Relaxed structures from a DFT study of the Σ29 (423)[11-2] symmetric tilt grain boundary in L12 Al3Sc

They can include metastable forms and reference structures, such as a clean host or a free molecule. Learned potentials proposed many of the starting structures, and made any amorphous part.

One form of the boundary (96 Al and 32 Sc atoms), relaxed in r2SCAN:
128
Lattice="10.0101 0 0 1.6684 8.9843 0 0 0 24.9859" pbc="T T T"
Al 9.98 6.014 0.139
Al 4.973 6.006 0.166
Sc 2.47 4.621 0.543
Al 7.481 4.628 0.519
Al 4.978 3.223 0.917
Al 9.981 3.237 0.929
Al 2.476 1.829 1.314
Sc 7.487 1.837 1.293
Al 4.982 0.437 1.708
Al 9.977 0.442 1.7
Sc 4.127 8.024 2.059
Al 9.152 8.04 2.078
Al 1.636 6.636 2.464
Al 6.631 6.651 2.462
Al 4.135 5.23 2.814
Sc 9.14 5.247 2.84
Al 6.633 3.88 3.135
Al 1.668 3.866 3.187
Sc 4.109 2.435 3.588
Al 9.117 2.479 3.579
Al 6.614 1.029 4.023
Al 1.628 1.077 3.961
Al 5.841 8.641 4.385
Sc 10.842 8.714 4.407
Al 8.322 7.272 4.726
Al 3.259 7.128 4.759
Sc 5.78 5.823 5.104
Al 10.823 5.822 5.131
Al 5.881 3.1 5.628
Al 3.335 4.444 5.588
Al 8.335 4.481 5.556
Sc 0.826 3.11 5.727
Sc 2.46 0.073 6.801
Al 1.593 7.609 6.835
Al 6.743 7.763 6.79
Al 9.17 8.922 6.914
Al 9.857 1.171 7.325
Al 5.047 1.409 7.409
Al 2.724 2.767 7.717
Sc 7.59 2.824 7.786
Al 5.071 4.27 7.972
Al 9.92 4.406 8.026
Sc 2.535 5.518 8.394
Al 7.538 5.667 8.388
Al 5.042 6.984 8.784
Al 9.997 6.989 8.887
Al 2.552 8.345 9.218
Sc 7.547 8.423 9.344
Al 3.347 0.781 9.596
Al 8.376 0.765 9.632
Sc 0.841 2.205 9.882
Al 5.879 2.211 10.01
Al 3.365 3.58 10.332
Al 8.38 3.612 10.378
Sc 5.867 4.993 10.727
Al 10.876 4.984 10.735
Al 3.353 6.348 11.119
Al 8.369 6.376 11.147
Al 5.844 7.764 11.517
Sc 10.879 7.769 11.544
Al 1.693 0.191 11.883
Al 6.713 0.192 11.93
Sc 4.201 1.568 12.283
Al 9.226 1.581 12.264
Al 1.698 2.971 12.631
Al 6.706 2.978 12.659
Al 4.198 4.357 13.012
Sc 9.208 4.364 13.036
Al 1.698 5.747 13.422
Al 6.701 5.762 13.41
Sc 4.191 7.147 13.785
Al 9.203 7.155 13.807
Al 1.701 8.542 14.193
Al 6.696 8.547 14.201
Al 2.527 0.944 14.571
Sc 7.552 0.96 14.552
Al 5.048 2.333 14.954
Al 10.043 2.349 14.957
Sc 2.538 3.738 15.333
Al 7.544 3.754 15.307
Al 5.045 5.105 15.628
Al 10.01 5.118 15.68
Al 2.561 6.505 16.072
Sc 7.569 6.549 16.081
Al 10.051 7.907 16.454
Al 5.065 7.955 16.516
Sc 0.836 0.27 16.9
Al 5.838 0.343 16.878
Al 3.357 1.712 17.219
Al 8.419 1.856 17.252
Al 0.856 3.162 17.624
Sc 5.899 3.162 17.597
Al 3.344 4.503 18.049
Al 8.343 4.54 18.081
Al 5.798 5.884 18.121
Sc 10.853 5.874 18.22
Al 4.936 1.221 19.283
Al 10.085 1.376 19.328
Sc 9.218 8.911 19.293
Al 2.509 0.062 19.407
Al 1.822 7.813 19.818
Al 6.631 7.576 19.902
Al 8.955 6.217 20.21
Sc 4.089 6.16 20.279
Al 1.758 4.579 20.519
Al 6.607 4.715 20.465
Al 4.141 3.317 20.881
Sc 9.143 3.467 20.887
Al 6.636 2 21.277
Al 1.682 1.995 21.38
Al 9.127 0.639 21.711
Sc 4.131 0.561 21.837
Al 3.302 8.22 22.125
Al 8.332 8.203 22.089
Sc 10.837 6.779 22.375
Al 5.799 6.773 22.503
Al 8.314 5.404 22.825
Al 3.299 5.373 22.871
Al 0.802 4 23.228
Sc 5.811 3.991 23.22
Al 3.31 2.609 23.64
Al 8.326 2.636 23.612
Sc 0.799 1.215 24.037
Al 5.834 1.221 24.01
Al 4.966 8.792 24.423
Al 9.986 8.794 24.376
Al 2.453 7.403 24.757
Sc 7.478 7.416 24.776

One form of the boundary (96 Al and 32 Sc atoms), relaxed in r2SCAN:
128
Lattice="10.0101 0 0 1.6684 8.9843 0 0 0 25.0644" pbc="T T T"
Al 2.523 7.544 0.042
Sc 5.016 6.127 0.356
Al 10.05 6.155 0.371
Al 7.538 4.754 0.703
Al 2.513 4.759 0.808
Sc 10.037 3.347 1.096
Al 4.997 3.338 1.151
Al 7.545 1.954 1.505
Al 2.509 1.918 1.594
Sc 5.038 0.567 1.935
Al 10.053 0.57 1.963
Al 9.222 8.189 2.212
Al 4.175 8.168 2.365
Al 6.676 6.758 2.6
Sc 1.642 6.773 2.804
Al 9.194 5.322 2.959
Al 4.163 5.354 3.052
Sc 6.704 3.981 3.299
Al 1.721 3.901 3.428
Al 9.207 2.589 3.768
Al 4.189 2.568 3.88
Al 6.711 1.264 4.257
Sc 1.707 1.213 4.539
Al 9.105 0.024 4.64
Sc 8.4 7.421 4.718
Al 5.886 8.82 4.696
Al 3.538 7.323 4.929
Al 5.883 5.938 5.192
Al 10.685 5.489 5.262
Al 8.318 4.259 5.69
Al 5.867 3.316 5.881
Sc 3.313 4.612 5.856
Sc 1.594 7.529 6.925
Al 7.461 0.053 7.049
Al 6.7 7.549 7.022
Al 9.058 6.365 7.053
Al 4.138 8.849 7.135
Al 9.975 1.353 7.344
Sc 4.913 1.307 7.547
Al 2.376 2.579 7.836
Al 7.483 2.73 7.93
Al 5.002 4.102 8.302
Sc 10.009 4.1 8.286
Al 2.498 5.455 8.685
Al 7.411 5.423 8.819
Sc 4.949 6.86 9.106
Al 10.097 6.875 9.304
Al 2.507 8.308 9.46
Al 7.499 8.274 9.521
Al 3.308 0.677 9.837
Sc 8.321 0.677 9.829
Al 0.808 2.066 10.189
Al 5.811 2.078 10.21
Sc 3.308 3.444 10.61
Al 8.329 3.469 10.609
Al 10.821 4.83 11
Al 5.811 4.869 11.019
Al 3.303 6.252 11.359
Sc 8.334 6.26 11.471
Al 5.821 7.647 11.771
Al 10.819 7.69 11.834
Sc 1.644 0.054 12.121
Al 6.66 0.073 12.177
Al 4.154 1.439 12.504
Al 9.155 1.441 12.574
Al 1.629 2.829 12.903
Sc 6.663 2.858 12.888
Al 4.14 4.23 13.235
Al 9.165 4.226 13.34
Sc 1.641 5.637 13.628
Al 6.682 5.647 13.683
Al 4.134 7.03 14.037
Al 9.169 7.066 14.126
Al 1.625 8.414 14.495
Sc 6.641 8.418 14.467
Al 2.456 0.795 14.744
Al 7.504 0.817 14.897
Al 5.002 2.226 15.132
Sc 10.037 2.212 15.336
Al 2.485 3.663 15.491
Al 7.515 3.631 15.585
Sc 4.975 5.003 15.831
Al 9.957 5.084 15.96
Al 2.472 6.396 16.3
Al 7.49 6.416 16.412
Al 4.967 7.72 16.789
Sc 9.971 7.771 17.072
Al 5.792 0.164 17.228
Al 2.574 8.961 17.172
Sc 3.279 1.563 17.25
Al 8.141 1.662 17.461
Al 5.795 3.046 17.724
Al 0.993 3.495 17.795
Al 3.36 4.725 18.222
Sc 8.365 4.373 18.388
Al 5.812 5.669 18.413
Sc 10.084 1.455 19.457
Al 4.979 1.435 19.554
Al 2.62 2.62 19.585
Al 4.218 8.931 19.581
Al 7.54 0.135 19.667
Al 1.704 7.632 19.876
Sc 6.765 7.677 20.079
Al 9.302 6.406 20.368
Al 4.195 6.254 20.463
Sc 1.669 4.884 20.818
Al 6.676 4.882 20.834
Al 9.18 3.529 21.217
Al 4.268 3.562 21.351
Sc 6.73 2.125 21.638
Al 1.581 2.109 21.836
Al 9.171 0.677 21.992
Al 4.179 0.71 22.053
Sc 3.357 8.307 22.361
Al 8.37 8.308 22.37
Al 5.868 6.906 22.742
Al 10.87 6.918 22.721
Al 3.35 5.515 23.141
Sc 8.37 5.541 23.142
Al 0.857 4.155 23.532
Al 5.868 4.115 23.551
Al 8.375 2.732 23.891
Sc 3.344 2.724 24.003
Al 5.858 1.337 24.304
Al 0.86 1.295 24.366
Al 5.019 8.912 24.709
Sc 10.035 8.93 24.653
Al 7.524 7.545 25.036

One form of the boundary (90 Al and 30 Sc atoms), relaxed in r2SCAN:
120
Lattice="10.0101 0 0 1.6684 8.9843 0 0 0 23.6364" pbc="T T T"
Sc 5.86 7.7 0.197
Al 10.862 7.692 0.154
Al 3.377 6.305 0.538
Al 8.357 6.306 0.638
Sc 10.891 4.92 0.933
Al 5.89 4.932 1.063
Al 3.375 3.538 1.378
Al 8.373 3.545 1.447
Al 0.859 2.172 1.726
Sc 5.871 2.138 1.84
Al 3.388 0.774 2.049
Al 8.39 0.768 2.127
Sc 2.582 8.388 2.237
Al 7.521 8.317 2.5
Al 10.034 6.891 2.848
Al 4.995 6.887 2.881
Al 2.509 5.531 3.261
Sc 7.555 5.609 3.49
Al 9.977 4.055 3.671
Al 5.03 4.184 3.759
Sc 2.516 2.697 4.035
Al 7.553 2.765 4.291
Al 10.046 1.367 4.449
Al 5.036 1.322 4.502
Al 4.202 8.875 4.547
Al 1.806 7.727 4.626
Sc 9.19 8.905 4.712
Al 3.31 4.679 5.78
Al 5.696 5.848 5.85
Sc 10.652 5.766 5.968
Al 8.084 6.854 6.335
Al 3.395 7.295 6.576
Sc 5.906 8.716 6.773
Al 10.968 8.678 6.827
Al 1.694 1.186 6.9
Al 6.561 1.352 6.952
Sc 9.158 2.556 7.143
Al 4.152 2.582 7.346
Al 1.644 3.87 7.836
Al 6.611 3.946 7.787
Al 9.11 5.235 8.27
Sc 4.138 5.305 8.376
Al 1.607 6.667 8.648
Al 6.612 6.676 8.666
Sc 9.087 8.098 8.819
Al 4.164 8.113 9.041
Al 9.983 0.526 9.295
Al 4.979 0.536 9.366
Sc 2.483 1.908 9.72
Al 7.481 1.918 9.652
Al 4.974 3.279 10.144
Al 9.954 3.268 10.069
Al 2.449 4.67 10.541
Sc 7.44 4.674 10.564
Al 9.949 6.077 10.857
Al 4.968 6.089 10.974
Al 7.459 7.477 11.249
Sc 2.464 7.473 11.282
Al 9.944 8.851 11.509
Al 4.976 8.881 11.691
Al 0.816 1.292 11.972
Sc 5.819 1.284 12.015
Al 8.301 2.68 12.356
Al 3.321 2.679 12.456
Sc 0.787 4.064 12.752
Al 5.788 4.052 12.881
Al 8.303 5.447 13.196
Al 3.305 5.439 13.265
Al 10.82 6.813 13.544
Sc 5.807 6.846 13.658
Al 3.288 8.216 13.945
Al 8.29 8.211 13.867
Sc 9.096 0.596 14.055
Al 4.157 0.667 14.318
Al 1.645 2.094 14.666
Al 6.683 2.097 14.699
Al 9.17 3.453 15.08
Sc 4.124 3.375 15.309
Al 1.701 4.929 15.49
Al 6.649 4.801 15.577
Sc 9.162 6.287 15.853
Al 4.125 6.219 16.109
Al 1.633 7.617 16.267
Al 6.643 7.662 16.32
Al 7.476 0.109 16.365
Al 9.873 1.257 16.444
Sc 2.489 0.079 16.53
Al 8.368 4.306 17.598
Al 5.983 3.137 17.668
Sc 1.026 3.218 17.786
Al 3.594 2.13 18.153
Al 8.283 1.689 18.394
Al 0.711 0.306 18.645
Sc 5.773 0.268 18.591
Al 9.984 7.798 18.718
Al 5.117 7.632 18.77
Sc 2.52 6.429 18.961
Al 7.526 6.402 19.165
Al 5.068 5.038 19.605
Al 10.034 5.114 19.654
Al 2.569 3.75 20.088
Sc 7.54 3.68 20.194
Al 5.066 2.308 20.484
Al 10.071 2.317 20.466
Sc 2.592 0.886 20.637
Al 7.515 0.871 20.859
Al 1.696 8.459 21.113
Al 6.7 8.449 21.184
Al 4.197 7.067 21.47
Sc 9.195 7.076 21.538
Al 1.724 5.716 21.887
Al 6.704 5.705 21.962
Sc 4.238 4.311 22.382
Al 9.23 4.314 22.359
Al 1.73 2.907 22.675
Al 6.711 2.895 22.792
Al 4.219 1.507 23.067
Sc 9.214 1.511 23.1
Al 1.734 0.133 23.327
Al 6.702 0.103 23.509

One form of the boundary (96 Al and 32 Sc atoms), relaxed in r2SCAN:
128
Lattice="10.0101 0 0 1.6684 8.9843 0 0 0 25.229" pbc="T T T"
Al 1.55 2.714 0.208
Sc 6.587 2.751 0.199
Al 9.088 1.338 0.53
Al 4.076 1.336 0.582
Al 8.25 8.946 0.924
Sc 3.248 8.93 0.991
Al 5.754 7.546 1.337
Al 10.747 7.546 1.357
Sc 8.258 6.152 1.664
Al 3.242 6.147 1.772
Al 5.741 4.76 2.101
Al 10.732 4.75 2.174
Sc 3.226 3.35 2.491
Al 8.263 3.363 2.484
Al 0.738 1.964 2.912
Al 5.731 1.968 2.854
Sc 8.259 0.554 3.224
Al 3.242 0.582 3.269
Al 7.416 8.216 3.555
Al 2.414 8.142 3.656
Sc 4.896 6.779 4.019
Al 9.88 6.776 4.012
Al 7.382 5.375 4.271
Al 2.39 5.382 4.447
Al 4.926 4.023 4.787
Sc 9.927 3.995 4.905
Al 7.37 2.611 5.018
Al 2.397 2.563 5.228
Al 9.991 1.143 5.523
Sc 4.893 1.253 5.577
Al 4.119 8.758 5.933
Al 9.135 8.916 5.974
Al 6.756 7.511 6.084
Sc 1.496 7.366 6.303
Al 8.045 5.228 6.807
Al 5.95 3.399 7.201
Al 8.738 2.72 7.301
Sc 3.314 4.688 7.31
Al 10.463 5.025 7.833
Sc 1.656 1.7 7.93
Al 5.819 6.144 8.046
Al 3.497 7.552 8.263
Sc 8.474 7.507 8.383
Al 5.859 8.957 8.429
Al 9.204 0.128 8.491
Al 6.754 1.347 8.89
Al 4.237 2.631 9.253
Al 9.413 2.679 9.681
Al 1.855 3.988 9.835
Sc 6.818 4.107 9.763
Al 4.224 5.456 10.127
Al 9.256 5.48 10.291
Sc 1.691 6.853 10.356
Al 6.758 6.888 10.552
Al 4.231 8.316 10.793
Al 9.305 8.317 10.926
Al 0.133 0.653 11.272
Sc 5.127 0.676 11.259
Al 2.582 2.01 11.612
Al 7.606 2.07 11.691
Al 5.074 3.451 11.996
Sc 10.124 3.468 12.189
Al 2.595 4.875 12.414
Al 7.601 4.858 12.461
Sc 5.092 6.234 12.814
Al 10.129 6.27 12.822
Al 2.591 7.646 13.144
Al 7.603 7.648 13.197
Al 3.428 0.039 13.539
Sc 8.43 0.054 13.606
Al 0.931 1.438 13.972
Al 5.924 1.439 13.952
Sc 3.421 2.833 14.279
Al 8.437 2.838 14.386
Al 5.938 4.225 14.715
Al 0.946 4.235 14.789
Al 3.416 5.622 15.099
Sc 8.453 5.635 15.106
Al 5.947 7.017 15.468
Al 10.941 7.021 15.527
Sc 3.419 8.431 15.838
Al 8.436 8.402 15.884
Al 4.263 0.768 16.17
Al 9.264 0.843 16.27
Al 1.799 2.208 16.626
Sc 6.783 2.206 16.633
Al 4.296 3.609 16.886
Al 9.288 3.603 17.061
Al 6.753 4.962 17.401
Sc 1.752 4.989 17.52
Al 4.308 6.373 17.632
Al 9.282 6.421 17.843
Al 1.688 7.841 18.138
Sc 6.786 7.731 18.192
Al 7.56 0.226 18.547
Al 2.544 0.068 18.589
Al 4.922 1.473 18.698
Sc 10.183 1.618 18.917
Al 3.633 3.757 19.421
Al 5.728 5.586 19.815
Sc 8.365 4.296 19.925
Al 2.941 6.265 19.916
Al 1.216 3.96 20.447
Sc 10.022 7.285 20.545
Al 5.859 2.841 20.66
Al 8.181 1.432 20.877
Al 5.819 0.028 21.043
Sc 3.205 1.477 20.998
Al 2.475 8.856 21.106
Al 4.924 7.637 21.504
Al 7.442 6.353 21.867
Al 2.265 6.306 22.296
Sc 4.86 4.877 22.377
Al 9.823 4.996 22.449
Al 7.455 3.529 22.742
Al 2.423 3.505 22.906
Sc 9.987 2.131 22.971
Al 4.921 2.097 23.167
Al 7.447 0.669 23.408
Al 2.374 0.667 23.541
Sc 6.552 8.308 23.874
Al 11.545 8.331 23.887
Al 9.097 6.974 24.226
Al 4.073 6.914 24.306
Al 6.605 5.533 24.611
Sc 1.555 5.516 24.804
Al 9.083 4.109 25.028
Al 4.078 4.126 25.075

The cleaved cell (96 Al and 32 Sc atoms), relaxed in r2SCAN:
128
Lattice="10.0101 0 0 1.6684 8.9843 0 0 0 37.9859" pbc="T T F"
Al 1.559 7.732 6.907
Al 6.706 7.716 6.946
Sc 4.142 8.919 7.214
Al 7.535 0.022 7.32
Al 4.997 1.441 7.549
Al 10.008 1.423 7.529
Al 2.529 2.82 7.85
Sc 7.522 2.798 8.066
Al 10.024 4.23 8.24
Al 5.005 4.159 8.263
Al 7.579 5.61 8.624
Sc 2.537 5.614 8.719
Al 10.015 6.977 9.046
Al 5.059 6.936 9.058
Al 2.498 8.386 9.495
Sc 7.545 8.37 9.657
Al 3.367 0.804 9.86
Al 8.39 0.764 9.892
Sc 0.852 2.176 10.324
Al 5.823 2.195 10.266
Al 3.369 3.562 10.609
Al 8.382 3.592 10.655
Sc 5.873 4.977 11.023
Al 10.875 4.976 11.003
Al 8.383 6.344 11.416
Al 3.364 6.363 11.406
Al 5.851 7.75 11.817
Sc 10.876 7.764 11.826
Al 1.695 0.167 12.196
Al 6.712 0.174 12.223
Sc 4.196 1.556 12.592
Al 9.215 1.564 12.591
Al 1.713 2.968 12.948
Al 6.697 2.969 12.953
Al 4.2 4.355 13.299
Sc 9.212 4.352 13.332
Al 1.696 5.752 13.722
Al 6.703 5.752 13.704
Sc 4.196 7.142 14.099
Al 9.207 7.144 14.105
Al 1.701 8.533 14.501
Al 6.699 8.54 14.503
Al 2.529 0.935 14.884
Sc 7.547 0.95 14.861
Al 5.049 2.326 15.259
Al 10.044 2.339 15.26
Sc 2.544 3.737 15.637
Al 7.543 3.753 15.602
Al 5.049 5.103 15.93
Al 10.01 5.115 15.979
Al 2.563 6.506 16.378
Sc 7.569 6.547 16.388
Al 10.056 7.899 16.758
Al 5.062 7.951 16.828
Sc 0.837 0.267 17.219
Al 5.833 0.343 17.184
Al 3.358 1.714 17.528
Al 8.426 1.857 17.555
Al 0.864 3.16 17.919
Sc 5.902 3.163 17.898
Al 3.351 4.513 18.344
Al 8.345 4.544 18.386
Al 5.802 5.881 18.426
Sc 10.854 5.868 18.521
Al 4.944 1.231 19.594
Al 10.096 1.386 19.633
Sc 9.224 8.92 19.596
Al 2.52 0.065 19.71
Al 1.829 7.819 20.108
Al 6.631 7.58 20.193
Al 8.953 6.22 20.504
Sc 4.086 6.163 20.573
Al 1.763 4.569 20.813
Al 6.605 4.719 20.775
Al 4.147 3.318 21.19
Sc 9.145 3.47 21.181
Al 6.64 2.004 21.589
Al 1.684 1.996 21.696
Al 9.128 0.641 22.016
Sc 4.138 0.562 22.141
Al 3.307 8.217 22.43
Al 8.334 8.204 22.386
Sc 10.841 6.776 22.655
Al 5.798 6.772 22.799
Al 8.319 5.405 23.122
Al 3.299 5.369 23.169
Al 0.804 3.994 23.526
Sc 5.813 3.992 23.536
Al 8.325 2.631 23.915
Al 3.311 2.604 23.955
Al 5.84 1.22 24.323
Sc 0.8 1.214 24.352
Al 4.967 8.792 24.727
Al 9.987 8.795 24.673
Al 2.457 7.394 25.049
Sc 7.479 7.417 25.055
Al 9.984 6.014 25.42
Al 4.974 6.011 25.451
Sc 2.471 4.612 25.826
Al 7.49 4.628 25.809
Al 4.975 3.22 26.226
Al 9.976 3.233 26.216
Al 2.466 1.832 26.628
Sc 7.484 1.823 26.598
Al 4.979 0.425 27.039
Al 9.98 0.447 27.001
Sc 4.116 8.019 27.326
Al 9.132 8.016 27.379
Al 6.651 6.664 27.732
Al 1.649 6.615 27.768
Sc 9.145 5.236 28.079
Al 4.1 5.253 28.132
Al 6.647 3.878 28.429
Al 1.643 3.866 28.508
Sc 4.13 2.462 28.903
Al 9.072 2.46 28.955
Al 1.653 1.019 29.344
Al 6.592 1.008 29.422
Sc 10.821 8.667 29.623
Al 5.809 8.639 29.723
Al 3.292 7.259 30.132
Al 8.302 7.311 30.116
Sc 5.815 5.863 30.327
Al 10.828 5.92 30.524
Al 3.259 4.588 30.777
Al 8.356 4.578 30.856
Al 6.013 3.159 30.975
Sc 0.806 3.087 31.079

The cleaved cell (96 Al and 32 Sc atoms), relaxed in r2SCAN:
128
Lattice="10.0101 0 0 1.6684 8.9843 0 0 0 37.9859" pbc="T T F"
Al 1.662 7.729 6.674
Sc 4.193 8.929 7.049
Al 7.641 0.081 7.132
Al 10.041 1.418 7.285
Al 4.991 1.515 7.421
Al 2.524 2.818 7.617
Sc 7.532 2.799 7.844
Al 5.015 4.184 8.037
Al 10.034 4.217 8.019
Al 7.551 5.581 8.442
Sc 2.528 5.602 8.501
Al 9.978 6.957 8.713
Al 5.053 6.913 8.855
Al 2.472 8.375 9.259
Sc 7.506 8.369 9.312
Al 3.356 0.787 9.65
Al 8.379 0.769 9.686
Al 5.82 2.189 10.048
Sc 0.852 2.163 10.093
Al 3.372 3.547 10.381
Al 8.375 3.584 10.429
Sc 5.86 4.958 10.836
Al 10.864 4.959 10.765
Al 8.364 6.344 11.158
Al 3.352 6.357 11.171
Al 5.846 7.747 11.569
Sc 10.857 7.746 11.573
Al 1.684 0.157 11.969
Al 6.694 0.158 11.953
Sc 4.189 1.545 12.364
Al 9.21 1.55 12.36
Al 1.703 2.956 12.721
Al 6.694 2.957 12.727
Al 4.189 4.34 13.079
Sc 9.205 4.344 13.093
Al 1.688 5.744 13.487
Al 6.698 5.749 13.47
Sc 4.19 7.132 13.859
Al 9.196 7.136 13.857
Al 1.689 8.523 14.26
Al 6.688 8.528 14.259
Al 2.518 0.924 14.649
Sc 7.535 0.939 14.613
Al 5.04 2.317 15.029
Al 10.036 2.329 15.022
Sc 2.534 3.73 15.408
Al 7.538 3.742 15.372
Al 5.039 5.096 15.699
Al 10 5.108 15.739
Al 2.555 6.498 16.14
Sc 7.563 6.542 16.149
Al 10.045 7.893 16.516
Al 5.053 7.943 16.59
Al 5.825 0.335 16.941
Sc 0.828 0.256 16.98
Al 3.348 1.706 17.292
Al 8.413 1.844 17.31
Al 0.852 3.15 17.686
Sc 5.893 3.152 17.676
Al 3.34 4.505 18.106
Al 8.338 4.532 18.145
Al 5.793 5.875 18.188
Sc 10.844 5.861 18.281
Al 4.933 1.21 19.35
Al 10.085 1.371 19.392
Sc 9.214 8.903 19.354
Al 2.509 0.048 19.466
Al 1.819 7.804 19.871
Al 6.624 7.566 19.957
Sc 4.079 6.15 20.337
Al 8.945 6.207 20.265
Al 6.601 4.71 20.536
Al 1.755 4.562 20.574
Al 4.141 3.304 20.945
Sc 9.138 3.458 20.942
Al 6.627 1.994 21.338
Al 1.679 1.987 21.454
Al 9.118 0.629 21.771
Sc 4.126 0.55 21.9
Al 8.324 8.193 22.145
Al 3.298 8.205 22.188
Sc 10.832 6.766 22.422
Al 5.788 6.76 22.561
Al 3.29 5.356 22.929
Al 8.309 5.39 22.883
Al 0.799 3.984 23.286
Sc 5.807 3.982 23.292
Al 3.304 2.592 23.716
Al 8.319 2.621 23.668
Sc 0.793 1.202 24.106
Al 5.827 1.206 24.073
Al 9.981 8.778 24.429
Al 4.957 8.776 24.485
Al 2.454 7.382 24.819
Sc 7.469 7.392 24.818
Al 4.964 5.994 25.221
Al 9.978 5.997 25.187
Sc 2.46 4.6 25.587
Al 7.482 4.613 25.58
Al 4.967 3.218 25.989
Al 9.977 3.223 25.985
Sc 7.488 1.821 26.319
Al 2.46 1.822 26.383
Al 4.96 0.42 26.741
Al 9.982 0.429 26.757
Sc 4.117 8.005 27.097
Al 9.139 8.009 27.118
Al 1.645 6.603 27.541
Al 6.633 6.643 27.517
Al 4.103 5.221 27.907
Sc 9.132 5.244 27.864
Al 6.651 3.828 28.243
Al 1.644 3.855 28.276
Sc 4.121 2.415 28.681
Al 9.098 2.459 28.69
Al 6.638 1.038 28.912
Al 1.61 1.004 29.08
Al 5.719 8.603 29.429
Sc 10.784 8.657 29.411
Al 3.269 7.213 29.888
Al 8.324 7.26 29.922
Sc 5.813 5.799 30.142
Al 10.832 5.882 30.291
Al 3.255 4.543 30.557
Al 8.356 4.475 30.613
Sc 0.812 3.046 30.856
Al 6.025 3.017 30.919
Al 5.747 0.416 31.312
